Relaxed structures from a DFT study of an adlayer of Cp on Si-terminated hexagonal MoSi2(10-11)

They can include metastable forms and reference structures, such as a clean host or a free molecule. Learned potentials proposed many of the starting structures, and made any amorphous part.

A slab (C25H25Mo18Si42), relaxed in rev-vdW-DF2 with the first 27 atoms held:
110
Lattice="10.3614 0 0 -1.1248 10.3002 0 0 0 25" pbc="T T F"
Si 4.466 0.665 6
Si 9.451 2.389 6.018
Si 7.545 4.098 6
Si 2.169 5.822 6.018
Si 0.262 7.532 6
Si 5.248 9.255 6.018
Si 1.502 1.751 6.596
Si 4.58 5.184 6.596
Si 7.659 8.617 6.596
Si 7.383 1.099 7.139
Mo 5.476 2.832 7.148
Si 0.1 4.532 7.139
Mo 8.555 6.265 7.148
Si 3.179 7.965 7.139
Mo 1.273 9.699 7.148
Mo 9.818 0.487 7.717
Mo 2.536 3.92 7.717
Mo 5.614 7.354 7.717
Si 3.408 1.566 8.296
Mo 8.417 3.292 8.287
Si 6.487 4.999 8.296
Mo 1.134 6.726 8.287
Si -0.796 8.433 8.296
Mo 4.213 10.159 8.287
Si 0.491 2.657 8.839
Si 3.57 6.09 8.839
Si 6.649 9.524 8.839
Si 4.486 3.809 9.331
Si 7.555 7.251 9.341
Si 1.378 0.367 9.385
Si 6.386 2.104 9.395
Si 9.43 5.535 9.413
Si 2.145 8.958 9.413
Si 1.449 4.897 10.036
Si 8.771 1.497 10.071
Si 4.544 8.279 10.074
Si 4.268 0.807 10.478
Mo 5.473 5.95 10.542
Si 0.12 7.63 10.544
Mo 8.48 9.423 10.525
Mo 2.33 2.541 10.595
Si 7.34 4.281 10.636
Mo 6.663 0.173 11.156
Mo 9.736 3.658 11.182
Mo 2.518 7.03 11.175
Mo 5.229 2.986 11.532
Mo 8.367 6.532 11.538
Si 3.345 4.678 11.639
Mo 1.047 9.909 11.615
Si 6.436 8.116 11.677
Si 0.313 1.286 11.887
Si 7.609 2.432 12.246
Si 3.425 9.246 12.153
Si 0.314 5.922 12.454
Si 8.664 0.152 12.718
Si -0.794 8.493 12.692
Si 3.618 1.415 12.831
Si 1.306 3.539 12.773
Si 5.265 4.917 13.222
Si 3.338 6.369 13.631
H 5.817 8.026 14.332
C 0.643 6.159 14.412
H 3.193 8.678 14.54
H 8.126 3.68 14.604
H 0.612 7.241 14.617
H 8.037 7.641 14.644
C 7.598 9.884 14.595
C 3.83 1.646 14.735
C 1.568 4.007 14.654
C 1.987 5.486 14.684
H 6.059 1.199 14.754
H 3.974 2.744 14.791
H 6.51 9.76 14.767
C 6.218 4.859 14.943
H 6.647 5.878 14.949
C 8.357 8.639 14.938
C 3.686 7.808 15.017
C -0.316 5.298 15.149
C 5.095 1.027 15.224
H 2.272 3.347 15.156
C 7.24 3.822 15.217
C 5.147 7.942 15.185
C 0.207 4.059 15.277
C 9.272 0.591 15.516
H 8.952 1.628 15.511
H 9.047 5.6 15.463
H 1.738 1.353 15.585
C 2.801 1.158 15.686
H -0.287 3.192 15.706
H 2.272 5.679 15.736
C 9.193 8.924 16.004
C 5.231 4.685 16.054
H 4.349 5.299 16.197
C 10.192 0.007 16.348
C 4.837 0.368 16.383
C 6.904 3.156 16.358
C 3.194 7.625 16.402
C 5.478 7.777 16.499
H -0.524 8.205 16.512
C 3.412 0.423 16.655
H 2.142 7.6 16.68
H 7.455 2.34 16.824
C 5.654 3.685 16.87
H 6.486 7.749 16.914
H 4.447 10.171 17.009
H 0.374 0.504 17.15
C 4.257 7.596 17.259
H 1.798 10.232 17.496
H 5.139 3.321 17.759
H 4.207 7.473 18.341

A slab (C30H30Mo18Si42), relaxed in rev-vdW-DF2 with the first 27 atoms held:
120
Lattice="10.3614 0 0 -1.1248 10.3002 0 0 0 25" pbc="T T F"
Si 4.466 0.665 6
Si 9.451 2.389 6.018
Si 7.545 4.098 6
Si 2.169 5.822 6.018
Si 0.262 7.532 6
Si 5.248 9.255 6.018
Si 1.502 1.751 6.596
Si 4.58 5.184 6.596
Si 7.659 8.617 6.596
Si 7.383 1.099 7.139
Mo 5.476 2.832 7.148
Si 0.1 4.532 7.139
Mo 8.555 6.265 7.148
Si 3.179 7.965 7.139
Mo 1.273 9.699 7.148
Mo 9.818 0.487 7.717
Mo 2.536 3.92 7.717
Mo 5.614 7.354 7.717
Si 3.408 1.566 8.296
Mo 8.417 3.292 8.287
Si 6.487 4.999 8.296
Mo 1.134 6.726 8.287
Si -0.796 8.433 8.296
Mo 4.213 10.159 8.287
Si 0.491 2.657 8.839
Si 3.57 6.09 8.839
Si 6.649 9.524 8.839
Si 1.375 0.368 9.376
Si 6.369 2.095 9.399
Si 4.452 3.802 9.371
Si 9.449 5.524 9.414
Si 7.531 7.233 9.374
Si 2.164 8.968 9.404
Si 8.778 1.465 10.056
Si 1.485 4.913 10.072
Si 4.567 8.317 10.064
Si 4.314 0.767 10.483
Mo 2.322 2.548 10.539
Si 7.362 4.25 10.455
Si 0.078 7.656 10.5
Mo 5.408 5.949 10.592
Mo 8.461 9.392 10.611
Mo 6.723 0.202 11.131
Mo 2.487 7.105 11.13
Mo 9.766 3.648 11.198
Mo 5.273 3.037 11.57
Mo 8.336 6.446 11.564
Mo 1.063 9.898 11.565
Si 0.277 1.226 11.842
Si 3.358 4.702 11.835
Si 6.399 8.091 11.829
Si 7.652 2.366 12.185
Si 0.371 5.826 12.365
Si 3.466 9.311 12.435
Si 3.526 1.508 12.621
Si -0.655 8.289 12.741
Si 1.456 3.512 12.799
Si 4.377 6.981 12.778
Si 8.633 0.233 12.893
Si 6.884 4.695 12.885
H 1.821 6.725 14.101
H 2.208 1.719 14.332
C 0.767 6.581 14.328
C 3.816 9.631 14.345
H 6.047 1.333 14.399
H 9.183 3.568 14.363
H 4.905 5.395 14.394
H 7.817 8.866 14.458
H 4.708 8.994 14.511
C 1.898 2.773 14.581
C 4.652 6.448 14.641
C -0.074 7.78 14.627
C 7.789 9.946 14.746
H 0.784 0.098 14.816
C 5.248 0.716 14.803
C 7.188 4.52 14.842
H 6.735 7.334 14.758
H 3.967 3.64 14.877
H 0.489 8.682 14.874
C 8.298 3.552 14.989
H 7.567 5.54 15.003
C 0.346 5.575 15.238
H 2.291 8.222 15.25
C 3.005 3.418 15.329
H 0.779 4.592 15.321
C 5.814 7.115 15.291
C 2.727 9.207 15.261
H -0.105 2.164 15.382
C 9.105 10.249 15.38
C 0.853 2.587 15.611
H 2.693 5.9 15.672
C 3.655 6.38 15.744
C 9.357 7.334 15.652
C 4.513 0.98 15.926
H 5.786 9.809 15.857
C 6.852 9.959 15.914
C 6.265 4.167 15.956
C 9.629 6.023 16.007
C 8.072 2.781 16.093
H 8.591 7.945 16.121
H 5.362 4.703 16.224
C 2.487 10.183 16.181
H 4.593 1.869 16.534
H 8.732 2.032 16.507
C 2.654 3.524 16.642
C 5.54 7.334 16.606
C 6.819 3.164 16.69
C 8.964 10.286 16.731
C 1.325 2.986 16.824
H 9.097 5.433 16.753
C 4.204 6.871 16.887
H 1.765 10.136 16.997
C 7.571 10.087 17.061
H 6.214 7.78 17.332
H 0.526 0.177 17.447
H 3.28 3.932 17.437
H 6.408 2.73 17.601
H 0.778 2.951 17.767
H 3.712 6.915 17.859
H 7.156 10.082 18.07

A slab (C30H30Mo18Si42), relaxed in rev-vdW-DF2 with the first 27 atoms held:
120
Lattice="10.3614 0 0 -1.1248 10.3002 0 0 0 25" pbc="T T F"
Si 4.466 0.665 6
Si 9.451 2.389 6.018
Si 7.545 4.098 6
Si 2.169 5.822 6.018
Si 0.262 7.532 6
Si 5.248 9.255 6.018
Si 1.502 1.751 6.596
Si 4.58 5.184 6.596
Si 7.659 8.617 6.596
Si 7.383 1.099 7.139
Mo 5.476 2.832 7.148
Si 0.1 4.532 7.139
Mo 8.555 6.265 7.148
Si 3.179 7.965 7.139
Mo 1.273 9.699 7.148
Mo 9.818 0.487 7.717
Mo 2.536 3.92 7.717
Mo 5.614 7.354 7.717
Si 3.408 1.566 8.296
Mo 8.417 3.292 8.287
Si 6.487 4.999 8.296
Mo 1.134 6.726 8.287
Si -0.796 8.433 8.296
Mo 4.213 10.159 8.287
Si 0.491 2.657 8.839
Si 3.57 6.09 8.839
Si 6.649 9.524 8.839
Si 1.392 0.364 9.369
Si 6.365 2.097 9.399
Si 4.449 3.807 9.37
Si 9.445 5.519 9.39
Si 7.537 7.234 9.357
Si 2.166 8.959 9.428
Si 8.772 1.46 10.046
Si 1.49 4.923 10.103
Si 4.562 8.333 10.06
Si 4.31 0.794 10.502
Si 7.381 4.176 10.495
Si 0.1 7.613 10.519
Mo 2.325 2.528 10.563
Mo 5.365 5.977 10.555
Mo 8.52 9.4 10.563
Mo 6.748 0.215 11.106
Mo 9.801 3.611 11.108
Mo 2.479 7.157 11.344
Mo 8.302 6.419 11.54
Mo 5.254 3.031 11.556
Mo 1.115 9.921 11.579
Si 0.251 1.244 11.804
Si 3.337 4.684 11.844
Si 6.387 8.099 11.847
Si 3.604 9.384 12.334
Si 0.21 5.67 12.38
Si 7.657 2.428 12.454
Si 6.528 4.93 12.627
Si 9.332 8.284 12.628
Si 3.5 1.525 12.698
Si 8.644 0.089 12.793
Si 1.353 3.49 12.778
Si 4.538 6.95 12.864
C 1.564 7.448 13.489
C 0.458 8.476 13.847
H 0.86 9.514 13.938
H 6.051 0.065 14.111
C 0.998 6.156 14.087
H 2.405 7.756 14.141
H 9.143 4.667 14.267
H 1.781 5.435 14.339
C 3.873 10.139 14.281
C 7.943 2.743 14.387
H 1.663 1.973 14.525
H 5.007 5.187 14.509
C 4.097 1.007 14.577
H 8.808 2.07 14.575
H 8.054 8.767 14.564
C 1.635 3.073 14.67
H 3.853 3.606 14.684
C 4.848 6.273 14.717
C 7.811 9.85 14.687
H 0.653 0.457 14.815
H 4.647 1.925 14.802
C 8.356 4.12 14.772
H 7.035 6.893 14.829
C 0.194 6.609 15.246
C -0.065 7.925 15.164
C 10.077 0.266 15.323
C 2.938 3.504 15.259
C 3.555 9.16 15.272
C 6.881 2.431 15.388
C 6.092 6.792 15.362
H 4.121 8.259 15.426
H 6.388 1.476 15.472
C 3.246 0.556 15.666
H 5.828 9.359 15.693
H 9.997 3.02 15.779
C 0.686 3.256 15.81
H 2.808 6.07 15.753
C 3.854 6.314 15.842
C 6.787 9.843 15.772
C 7.73 4.479 15.929
H -0.599 8.515 15.905
H -0.105 5.957 16.067
C 2.484 9.574 16.064
H 2.492 1.163 16.164
C 6.779 3.452 16.286
H 7.924 5.38 16.501
C 9.774 0.556 16.618
C 2.779 3.755 16.584
C 5.865 6.998 16.688
C 8.433 0.096 16.897
C 1.38 3.61 16.924
H 2.022 8.989 16.858
C 4.488 6.681 16.989
H 6.118 3.478 17.153
H 0.064 1.062 17.327
H 3.565 4.061 17.269
H 6.601 7.35 17.411
H 7.919 0.194 17.853
H 0.953 3.75 17.918
H 4.02 6.769 17.97

A slab (C30H30Mo18Si42), relaxed in rev-vdW-DF2 with the first 27 atoms held:
120
Lattice="10.3614 0 0 -1.1248 10.3002 0 0 0 25" pbc="T T F"
Si 4.466 0.665 6
Si 9.451 2.389 6.018
Si 7.545 4.098 6
Si 2.169 5.822 6.018
Si 0.262 7.532 6
Si 5.248 9.255 6.018
Si 1.502 1.751 6.596
Si 4.58 5.184 6.596
Si 7.659 8.617 6.596
Si 7.383 1.099 7.139
Mo 5.476 2.832 7.148
Si 0.1 4.532 7.139
Mo 8.555 6.265 7.148
Si 3.179 7.965 7.139
Mo 1.273 9.699 7.148
Mo 9.818 0.487 7.717
Mo 2.536 3.92 7.717
Mo 5.614 7.354 7.717
Si 3.408 1.566 8.296
Mo 8.417 3.292 8.287
Si 6.487 4.999 8.296
Mo 1.134 6.726 8.287
Si -0.796 8.433 8.296
Mo 4.213 10.159 8.287
Si 0.491 2.657 8.839
Si 3.57 6.09 8.839
Si 6.649 9.524 8.839
Si 1.389 0.364 9.364
Si 6.358 2.096 9.389
Si 4.449 3.806 9.372
Si 9.458 5.532 9.416
Si 7.529 7.234 9.372
Si 2.175 8.967 9.429
Si 8.769 1.46 10.027
Si 1.503 4.923 10.11
Si 4.555 8.318 10.078
Si 7.363 4.255 10.443
Si 4.306 0.788 10.524
Si 0.113 7.641 10.495
Mo 2.327 2.538 10.55
Mo 5.413 5.948 10.594
Mo 8.47 9.399 10.562
Mo 6.728 0.206 11.108
Mo 9.753 3.653 11.152
Mo 2.504 7.069 11.181
Mo 5.27 3.028 11.555
Mo 8.332 6.469 11.566
Mo 1.082 9.93 11.569
Si 0.258 1.212 11.782
Si 6.385 8.095 11.832
Si 3.38 4.671 11.916
Si 7.668 2.336 12.161
Si 0.284 5.878 12.528
Si 3.488 9.53 12.52
Si -0.672 8.381 12.635
Si 3.424 1.693 12.733
Si 1.332 3.526 12.741
Si 6.82 4.708 12.811
Si 4.387 7.052 12.837
Si 8.672 0.148 12.877
H 9.3 3.594 13.948
H 1.874 7.887 14.069
H 6.207 1.646 14.337
H 5.082 9.279 14.252
H 0.456 1.917 14.421
H 5.029 5.362 14.353
C 4.148 9.86 14.392
C 2.716 2.082 14.482
C 0.576 6.099 14.489
H 8.049 8.711 14.487
C 1.282 2.62 14.584
H 1.376 5.343 14.61
C 8.482 3.555 14.658
C 7.392 4.559 14.7
C 4.749 6.396 14.662
C 1.142 7.445 14.733
C 7.96 9.799 14.73
H -0.164 10.191 14.693
H 7.808 5.576 14.798
H 6.796 7.362 14.848
C 5.616 0.92 14.888
H 2.711 1.056 14.922
H 4.504 3.194 15.325
C -1.073 10.2 15.288
C 3.448 2.965 15.402
C 5.88 7.071 15.352
C 3.392 9.275 15.52
H 2.797 5.744 15.625
C -0.388 5.948 15.623
H 3.049 8.258 15.551
C 8.415 2.763 15.767
C 1.256 3.314 15.844
C 3.764 6.198 15.758
C 6.657 4.21 15.946
H 9.416 5.055 15.857
C 0.645 7.961 15.894
H 6.016 9.632 15.937
C 7.065 9.881 15.926
H 9.118 1.982 16.023
C 5.156 1.047 16.173
C 2.554 3.522 16.309
H 5.801 4.749 16.337
H 0.945 8.897 16.348
H 0.356 3.638 16.354
C -0.322 7.041 16.433
C 10.302 0.115 16.626
C 7.309 3.194 16.58
C 3.329 10.154 16.555
C 5.6 7.2 16.677
H 5.317 1.892 16.831
C 4.295 6.633 16.934
C 7.803 10.196 17.023
H 2.82 4.102 17.191
H 0.758 0.384 17.298
H 9.475 7.183 17.355
H 6.254 7.648 17.423
H 7.056 2.769 17.55
H 2.867 9.971 17.526
H 3.801 6.598 17.906
H 7.417 10.289 18.039
